Relaxed structures: amorphous As43Ge22Se26Te9

A learned potential made each cell by melting and quenching, and DFT then relaxed it at 0 K.

A cell of the glass, with its volume free (As42Ge22Se26Te9), relaxed in r2SCAN+rVV10:
99
Lattice="14.1114 0 0 0 14.1114 0 0 0 14.1114" pbc="T T T"
Ge 5.653 6.935 0.05
Ge 1.605 11.781 0.167
Te 10.665 1.131 0.325
As 8.012 6.297 0.704
As 3.927 5.369 0.97
Se 5.55 9.126 1.058
Se 12.125 12.049 1.135
Se 1.942 13.997 1.098
As 5.843 3.857 1.255
Te 1.106 9.472 1.281
As 9.788 11.764 1.397
Ge 7.839 8.638 1.476
Ge 12.647 9.761 1.477
Se 11.171 4.149 2.044
As 4.512 2.062 2.279
Ge 8.939 3.137 2.437
Se 0.69 4.228 2.353
As 7.327 5.165 2.82
As 6.394 0.582 2.859
As 13.983 6.415 2.952
Se 13.378 0.926 3.335
Ge 3.497 5.597 3.432
Ge 10.018 10.456 3.465
As 11.87 8.816 3.588
Te 4.789 12.76 3.722
Se 7.951 9.352 3.782
Ge 11.898 5.312 3.964
As 3.228 8.716 4.022
Se 0.549 11.549 4.206
Ge 0.184 2.907 4.289
Ge 3.899 3.296 4.29
Se 5.027 7.181 4.484
As 1.688 6.765 4.67
Se 9.48 2.181 4.818
As 9.817 6.319 4.758
Ge 7.149 1.512 5.077
Ge 12.732 10.517 5.119
Se 10.859 12.008 5.075
Ge 0.161 13.714 5.074
As 6.732 12.101 5.322
Te 6.04 3.826 5.717
Se 12.725 3.927 5.722
As 2.084 2.674 5.803
As 2.324 0.269 6.022
Se 3.293 10.17 6.011
Ge 8.839 4.34 6.073
As 5.655 10.057 6.43
As 6.606 14.001 6.907
As 10.654 6.98 6.97
Se 12.949 13.719 7.05
As 13.165 7.41 7.29
Te 9.259 9.163 7.298
Se 13.244 9.802 7.385
Te 8.852 13.07 7.913
Se 4.221 6.521 7.955
As 0.933 0.182 8.162
As 1.182 4.78 8.171
As 4.205 12.983 8.268
Te 9.935 4.969 8.479
As 4.4 2.381 8.614
As 6.503 6.178 8.578
As 1.914 12.034 8.585
As 5.255 10.75 8.771
Se 8.172 2.528 9.405
As 2.156 2.906 9.522
Ge 7.541 11.388 9.473
Ge 6.153 3.904 9.62
As 13.318 4.562 9.644
Ge 2.598 6.134 9.679
As 12.49 6.905 9.683
Te 11.345 11.402 9.773
As 9.298 9.649 9.879
As 1.936 8.458 10.083
As 4.879 0.448 10.175
Se 11.741 0.876 10.526
Se 6.907 7.547 10.513
Ge 2.286 12.267 10.96
As 13.847 8.346 11.186
As 8.81 13.87 11.232
As 2.856 4.39 11.404
As 2.809 0.482 11.537
As 4.242 10.82 11.583
Ge 8.481 3.048 11.769
Ge 0.45 4.581 11.781
Ge 4.897 6.876 11.775
Se 7.233 12.14 11.757
As 11.046 13.058 11.863
Se 6.325 4.051 12.031
Se 10.496 4.323 12.103
As 3.17 8.712 12.186
Se 0.359 11.748 12.273
Ge 11.796 2.334 12.439
Se 14.024 2.676 13.121
Te 14.053 6.675 13.18
As 8.34 1.09 13.274
As 3.883 0.055 13.746
Se 4.035 11.663 13.887
As 9.297 9.891 13.971
Se 11.263 8.49 14.087

A cell of the glass, with its volume free (As44Ge22Se26Te9), relaxed in r2SCAN+rVV10:
101
Lattice="14.0574 0 0 0 14.0574 0 0 0 14.0574" pbc="T T T"
As 1.127 9.647 0.27
Se 9.4 2.256 0.481
Te 3.995 4.792 0.603
As 6.556 5.105 0.875
Se 6.698 10.013 0.961
Ge 8.253 11.786 1.326
Ge 7.261 2.757 1.392
Ge 8.563 8.63 1.618
As 2.973 8.788 1.62
Ge 5.837 0.702 1.652
Ge 13.105 5.406 1.76
Se 12.633 7.741 1.753
As 12.173 1.982 1.874
As 0.114 13.233 1.961
As 2.532 12.724 2.181
Se 9.973 10.447 2.313
Se 1.113 4.933 2.747
Se 7.346 13.36 2.893
Te 11.265 4.162 3.101
As 0.115 1.331 3.236
As 4.182 1.707 3.178
Te 10.727 0.256 3.252
Ge 6.752 5.544 3.332
Ge 2.2 10.499 3.258
Se 13.87 10.359 3.645
Se 8.152 7.453 3.69
Te 7.891 3.155 4.011
As 3.057 13.874 4.305
As 4.813 12.152 4.768
Se 4.967 5.855 4.896
As 12.734 0.191 4.952
As 5.817 1.836 5.032
Ge 14.052 5.333 4.99
Se 11.604 7.993 5.17
Ge 13.78 8.948 5.55
As 3.2 10.426 5.513
As 7.706 10.996 5.75
Se 1.379 7.31 5.766
Te 10.166 11.831 6.044
As 12.044 2.322 6.108
Ge 4.605 3.772 6.07
As 1.396 11.96 6.313
Te 1.87 3.974 6.633
As 1.299 1.395 6.69
Se 9.877 1.653 6.821
As 6.191 12.741 6.843
Se 9.305 5.575 6.996
Se 7.548 9.026 7.184
Ge 10.755 7.463 7.318
Se 13.945 10.436 7.421
As 3.357 0.917 7.934
Ge 13.294 1.642 8.107
Ge 10.107 13.618 8.103
As 4.852 11.136 8.234
Ge 2.843 12.575 8.246
As 6.927 2.089 8.519
Se 3.771 6.815 8.535
As 9.524 9.258 8.531
As 4.998 3.648 8.581
As 10.396 4.245 8.736
As 0.225 5.219 8.792
As 5.983 5.906 8.839
Se 12.483 13.553 8.752
As 12.353 6.842 9.1
Te 7.883 12.544 9.739
As 3.867 8.907 9.756
As 13.182 3.327 9.912
As 12.469 9.185 9.928
Ge 8.533 3.203 9.975
As 6.041 0.377 10.085
As 8.805 7.479 10.194
As 2.958 1.022 10.403
As 6.229 9.009 10.413
Se 1.841 12.915 10.415
Te 0.913 9.194 10.498
As 10.7 5.88 10.582
As 5.534 11.4 10.635
Se 9.972 1.558 10.968
Ge 1.188 2.67 11.137
Se 2.244 4.828 11.066
Ge 5.795 5.633 11.282
Ge 11.337 12.459 11.786
Se 7.84 4.462 11.896
As 4.225 3.939 12.141
As 9.147 8.956 12.168
Ge 11.608 8.96 12.205
Ge 3.528 8.492 12.27
As 6.226 1.439 12.367
As 5.861 7.726 12.574
As 1.161 7.743 12.712
Se 12.387 0.361 12.81
Ge 8.571 0.864 12.788
Se 8.838 12.527 13.128
Se 12.404 10.885 13.313
Se 12.673 4.931 13.501
As 0.5 13.752 13.604
Te 1.293 2.19 13.738
Se 5.17 13.734 13.666
As 9.108 7.109 13.801
Ge 11.621 7.063 13.768
As 3.419 10.422 13.833

A cell of the glass, with its volume free (As42Ge22Se26Te9), relaxed in r2SCAN+rVV10:
99
Lattice="13.9602 0 0 0 13.9602 0 0 0 13.9602" pbc="T T T"
Se 13.417 7.935 0.056
As 5.137 4.468 0.443
Se 0.919 13.008 0.483
As 5.373 6.964 0.554
Se 12.52 1.974 0.698
As 6.275 13.161 0.659
As 8.651 3.174 0.874
Se 4.028 1.229 1.334
Se 1.613 4.431 1.528
Se 7.552 6.616 1.678
Se 3.754 10.062 1.748
Te 10.195 9.587 1.771
Ge 0.207 0.744 1.991
Ge 10.718 2.549 2.13
Ge 2.158 2.251 2.392
Ge 4.125 7.815 2.549
Se 7.352 2.172 2.668
Se 10.956 4.895 2.817
Se 6.8 12.28 2.838
Se 13.849 10.23 2.884
As 11.34 12.772 2.975
Se 1.972 7.087 3.325
As 7.605 8.406 3.321
Ge 4.728 11.321 3.531
As 6.796 4.253 3.783
As 11.875 9.179 3.786
Se 2.755 12.663 3.949
As 13.524 13.368 3.939
As 10.425 0.965 4.041
As 1.573 9.26 4.347
Ge 9.08 5.07 4.358
As 5.559 7.725 4.544
Se 2.942 2.613 4.612
As 12.676 1.518 4.938
As 9.324 7.467 4.928
As 11.172 11.351 5.047
Se 5.148 9.914 5.423
Se 8.779 11.428 5.454
Ge 3.21 0.392 5.572
As 10.049 3.31 5.703
Te 13.823 5.092 5.726
As 6.276 2.982 5.856
Te 13.935 8.517 6.32
Se 5.374 13.675 6.319
As 8.359 1.965 6.803
As 0.237 11.176 6.773
As 8.015 7.869 6.973
Ge 11.657 4.514 7.091
As 11.709 1.071 7.17
As 5.926 4.922 7.246
Se 1.638 0.542 7.301
Te 3.28 6.924 7.667
Te 2.602 10.968 7.926
Ge 8.684 11.221 7.871
As 0.893 4.288 8.034
As 9.772 9.049 8.316
Te 8.188 5.507 8.429
As 12.773 2.821 8.453
Se 11.391 6.265 8.648
Ge 5.192 13.695 8.723
As 4.731 3.478 8.828
As 13.015 11.063 8.919
Te 6.267 11.206 8.938
Ge 11.936 13.236 8.863
As 8.635 2.849 9.052
Ge 2.235 8.711 9.22
Se 9.574 13.022 9.189
As 5.246 7.3 9.466
Ge 2.732 13.822 9.624
As 6.475 1.92 9.717
Ge 13.595 5.789 9.682
As 13.86 8.237 9.965
Se 2.207 2.186 10.3
Ge 0.79 12.258 10.261
As 8.524 8.607 10.435
Ge 11.63 2.742 10.718
Ge 4.762 5.18 10.664
As 4.034 8.939 10.908
Te 12.725 0.159 11.231
As 2.471 5.529 11.513
Se 13.013 4.562 11.651
As 7.549 12.547 11.695
Te 10.21 7.141 11.824
Ge 8.965 10.565 11.843
Se 3.999 13.24 11.908
Se 1.529 10.897 12.123
As 6.199 2.086 12.202
Ge 0.765 8.617 12.185
As 6.501 4.56 12.344
Se 11.298 10.955 12.288
As 1.473 2.227 12.555
As 2.973 7.598 12.685
As 8.599 1.67 12.884
As 5.943 11.189 13.091
Ge 2.704 0.36 13.512
Ge 2.864 4.079 13.45
Ge 11.306 8.877 13.469
Se 7.733 9.626 13.687
As 8.611 13.368 13.841

A cell of the glass, with its volume free (As44Ge22Se26Te9), relaxed in r2SCAN+rVV10:
101
Lattice="14.0487 0 0 0 14.0487 0 0 0 14.0487" pbc="T T T"
Ge 11.146 12.084 0.204
As 6.585 10.751 0.472
Se 13.725 12.111 0.514
As 8.341 7.35 0.691
Se 10.763 0.374 0.956
Ge 5.216 0.109 1.24
Se 13.974 2.351 1.244
As 6.25 4.557 1.254
Ge 3.091 6.534 1.353
Ge 10.747 7.036 1.418
As 0.703 7.614 1.636
As 10.809 9.994 1.557
Te 10.2 4.184 1.726
Ge 8.375 9.568 1.684
As 2.652 10.297 1.705
As 7.083 1.554 1.991
Se 2.973 0.262 2.13
Se 3.173 4.325 2.414
As 5.971 12.153 2.452
Ge 12.478 0.972 2.56
As 7.055 6.489 2.595
As 8.233 13.447 2.603
Te 4.299 8.518 2.761
Ge 0.972 3.571 2.978
As 0.627 9.667 3.021
Ge 3.5 12.193 3.093
Te 13.578 5.854 3.258
Se 13.68 13.377 3.709
Ge 8.974 5.46 3.799
Se 11.19 10.836 3.754
Se 7.684 9.459 3.977
Se 11.501 2.18 4.314
Se 5.199 1.784 4.569
As 10.778 6.908 4.919
Se 8.504 13.712 4.938
Ge 9.833 9.25 4.973
Se 1.061 2.732 5.135
Se 8.302 3.673 5.219
Ge 1.363 6.497 5.168
As 1.628 8.954 5.184
Se 3.168 12.171 5.436
Ge 13.264 0.937 5.631
Se 5.429 6.434 5.579
Ge 3.413 5.145 5.821
As 5.532 11.856 5.84
Ge 6.318 0.142 5.878
As 13.364 9.181 6.155
Ge 4.197 2.848 6.418
Ge 11.458 12.38 6.419
Ge 6.999 5.012 6.711
Se 13.64 11.346 7.12
Te 9.669 10.418 7.231
As 0.392 5.765 7.324
Se 2.793 1.193 7.408
As 9.733 1.459 7.397
Ge 10.648 6.219 7.394
Ge 7.45 0.776 7.952
As 11.849 4.085 7.974
Se 5.797 3.492 8.122
Se 2.678 5.696 8.075
As 8.296 6.525 8.167
As 6.275 9.346 8.22
As 13.948 8.021 8.265
As 5.492 11.693 8.314
Te 11.063 13.712 8.742
As 7.817 12.524 8.773
Se 11.667 7.75 8.966
Ge 9.999 3.087 9.21
As 4.202 8.584 9.358
As 3.623 1.214 9.658
As 14.045 2.229 9.698
As 13.179 4.567 9.998
Se 7.121 0.326 10.228
Te 8.425 4.919 10.186
Te 7.988 9.466 10.273
As 2.208 3.049 10.387
As 5.678 6.798 10.372
Se 0.317 12.909 10.433
As 2.729 13.127 10.583
Se 10.546 2.065 11.297
As 2.462 6.643 11.355
As 4.463 9.992 11.405
As 0.666 9.273 11.669
As 4.396 5.208 11.845
Se 11.404 11.497 11.921
As 13.583 1.739 12.111
As 12.072 3.774 12.121
As 6.366 8.527 12.074
Ge 13.755 11.488 12.299
Se 5.811 2.249 12.726
As 1.907 2.39 12.737
As 2.838 8.704 12.76
As 2.627 14.04 12.845
As 5.087 13.993 12.837
Te 11.264 7.27 12.856
Se 0.943 5.632 12.982
Ge 13.737 7.686 13.269
Te 8.246 12.279 13.269
As 7.987 1.776 13.717
As 8.296 4.26 13.906
As 5.114 6.389 13.878

A cell of the glass, with its volume free (As42Ge22Se26Te9), relaxed in r2SCAN+rVV10:
99
Lattice="14.0278 0 0 0 14.0278 0 0 0 14.0278" pbc="T T T"
Ge 0.439 5.494 0.034
Ge 7.862 6.069 0.004
Ge 8.668 11.358 0.125
As 11.476 13.297 0.151
As 5.074 8.534 0.332
Ge 12.64 11.089 0.413
Ge 5.973 1.509 0.589
Se 13.083 3.869 1.034
Se 8.721 9.192 1.113
Se 2.225 6.158 1.398
Se 2.508 1.953 1.451
Se 5.764 13.345 1.584
Te 9.503 13.1 1.863
Ge 10.283 4.924 1.959
As 2.008 11.923 2.077
Se 9.866 2.56 2.237
Se 12.049 9.717 2.279
Se 8.062 5.881 2.357
Ge 2.755 4.081 2.485
Ge 6.034 2.618 2.812
Se 5.006 4.776 2.787
As 13.942 12.752 3.097
As 1.664 9.734 3.177
As 12.067 6.066 3.409
As 4.955 10.437 3.67
As 8.209 3.067 3.943
As 13.472 10.503 4.073
Se 4.687 1.355 4.36
Se 1.407 3.816 4.391
Se 10.601 7.706 4.431
Ge 8.247 9.998 4.368
Te 6.147 8.232 4.451
Se 6.575 11.854 4.735
Se 1.103 13.892 4.839
Te 10.955 12.522 5.091
As 2.958 10.245 5.23
As 8.122 0.977 5.253
As 11.604 4.553 5.377
Ge 2.742 5.611 5.504
As 9.477 5.813 5.492
Te 0.768 7.411 5.882
As 2.876 12.648 5.919
As 11.557 0.932 6.072
As 5.996 1.608 6.343
Se 6.004 4.06 6.409
As 9.492 1.994 7.013
Ge 13.007 5.922 6.952
As 8.812 9.273 6.985
As 5.247 10.811 7.316
Ge 11.683 11.855 7.492
As 2.904 1.801 7.731
Ge 2.394 4.279 7.653
Ge 9.523 6.975 7.657
Se 13.801 10.777 7.683
As 8.437 12.444 7.716
As 0.517 0.962 7.916
As 6.546 8.774 7.913
As 1.334 12.566 7.982
As 11.793 0.095 8.421
Se 14.024 4.262 8.442
Se 11.718 7.306 8.476
As 9.883 10.698 8.72
Ge 6.022 4.445 8.767
Te 3.441 9.501 8.805
As 9.342 0.388 8.944
As 6.413 12.01 9.146
Se 3.854 5.183 9.44
Te 7.825 6.27 9.581
Se 6.668 2.431 9.859
Se 1.001 7.341 9.868
As 7.139 9.798 10.145
As 3.09 1.668 10.212
As 0.616 1.486 10.319
As 1.738 11.91 10.328
As 3.715 13.368 10.679
Ge 13.406 5.759 10.783
Ge 4.84 9.448 11.002
As 13.932 13.321 11.123
Ge 10.207 4.418 11.316
Te 11.323 2.089 11.833
Ge 7.945 3.252 11.802
Ge 1.228 8.698 11.848
Te 6.988 13.713 11.773
Se 1.154 4.346 12.086
Te 3.875 7.318 12.336
As 10.263 12.067 12.336
Se 11.742 10.151 12.415
Se 6.317 4.717 12.882
Ge 13.727 2.42 13.058
As 3.322 13.681 13.094
As 4.421 10.659 13.173
Se 13.467 7.46 13.255
As 7.358 8.356 13.349
As 8.148 1.36 13.44
As 3.81 2.108 13.438
As 0.854 13.571 13.372
Se 10.223 5.662 13.612
Ge 6.372 12.073 13.693
As 1.018 11.149 13.984

A cell of the glass, with its volume free (As44Ge22Se26Te9), relaxed in r2SCAN+rVV10:
101
Lattice="14.1663 0 0 0 14.1663 0 0 0 14.1663" pbc="T T T"
Ge 12.475 1.995 0.028
Ge 3.438 6.448 0.038
As 12.064 7.844 0.126
Te 5.928 13.566 0.056
Ge 0.994 13.051 0.447
As 7.252 6.077 0.477
As 10.985 5.195 0.837
As 3.123 10.129 1.004
Se 13.196 11.809 1.077
Se 1.339 6.704 1.248
As 0.96 9.062 1.512
As 8.727 7.73 1.592
Se 6.114 2.879 1.779
Te 1.874 3.182 1.784
As 6.926 9.449 1.804
As 5.31 6.451 2.071
As 2.556 13.805 2.211
Se 12.767 1.679 2.33
Se 8.209 11.348 2.47
Ge 6.981 0.564 2.618
Ge 4.202 4.139 2.588
Ge 10.507 10.476 2.7
Ge 11.575 3.813 2.961
Se 9.24 3.037 3.125
As 3.169 11.562 3.07
Se 11.296 12.513 3.932
Te 7.203 6.059 4.049
As 0.847 13.939 4.033
Se 5.031 0.315 4.203
Te 3.341 7.67 4.347
As 1.008 11.448 4.325
Se 10.054 8.817 4.708
Se 0.599 4.747 4.759
Se 4.18 3.7 4.962
Ge 9.36 2.113 5.279
Se 13.935 8.395 5.327
Se 8.483 14.05 5.339
Ge 5.734 7.643 5.416
Ge 2.711 5.446 5.627
Te 6.278 10.162 5.779
Se 11.615 1.732 5.942
As 2.35 0.092 6
Se 11.246 5.649 6.071
Ge 11.937 9.387 6.132
As 12.013 11.869 6.084
Ge 6.327 0.436 6.176
Ge 13.549 6.196 6.167
As 2.616 11.771 6.251
Ge 8.724 9.805 6.541
As 8.151 3.764 6.759
Ge 11.573 3.645 7.33
As 9.916 11.85 7.427
As 0.261 14.156 7.375
Se 5.838 6.538 7.514
Se 6.351 2.401 7.555
Se 5.398 12.961 7.671
Te 2.629 8.734 8.009
Ge 2.322 6.101 8.105
As 1.001 11.901 8.143
Se 9.018 8.088 8.159
As 11.355 8.514 8.423
Se 13.65 3.54 8.49
As 3.086 1.942 8.599
As 14.062 5.917 8.578
Se 9.621 3.616 8.695
As 5.055 8.296 8.966
As 11.4 10.877 9.115
As 8.684 13.874 9.322
As 4.467 0.052 9.52
As 1.115 0.802 9.569
As 2.418 12.834 10.028
Ge 3.849 6.465 10.08
As 11.011 0.104 10.155
As 7.924 11.863 10.59
Ge 3.414 3.132 10.73
Se 5.239 4.688 10.847
As 0.205 8.116 10.942
As 7.765 1.291 11.103
As 10.048 10.771 11.163
As 10.091 2.043 11.445
Se 1.372 4.127 11.546
Se 14.03 10.348 11.599
As 11.904 4.904 11.682
As 12.242 7.346 11.893
As 11.458 12.647 11.945
As 9.142 7.25 12.029
Te 2.768 7.898 12.013
Ge 7.976 13.416 12.518
As 6.703 7.351 12.607
Se 3.768 1.916 12.828
As 9.656 4.949 12.84
Te 0.211 0.704 12.908
Te 6.514 9.851 13.354
Se 2.594 11.691 13.442
Ge 6.245 2.039 13.52
Ge 2.681 4.061 13.611
As 10.094 1.505 13.823
As 12.994 4.381 13.83
As 9.832 8.829 13.831
As 10.026 13.236 13.85
Ge 13.561 9.84 13.936
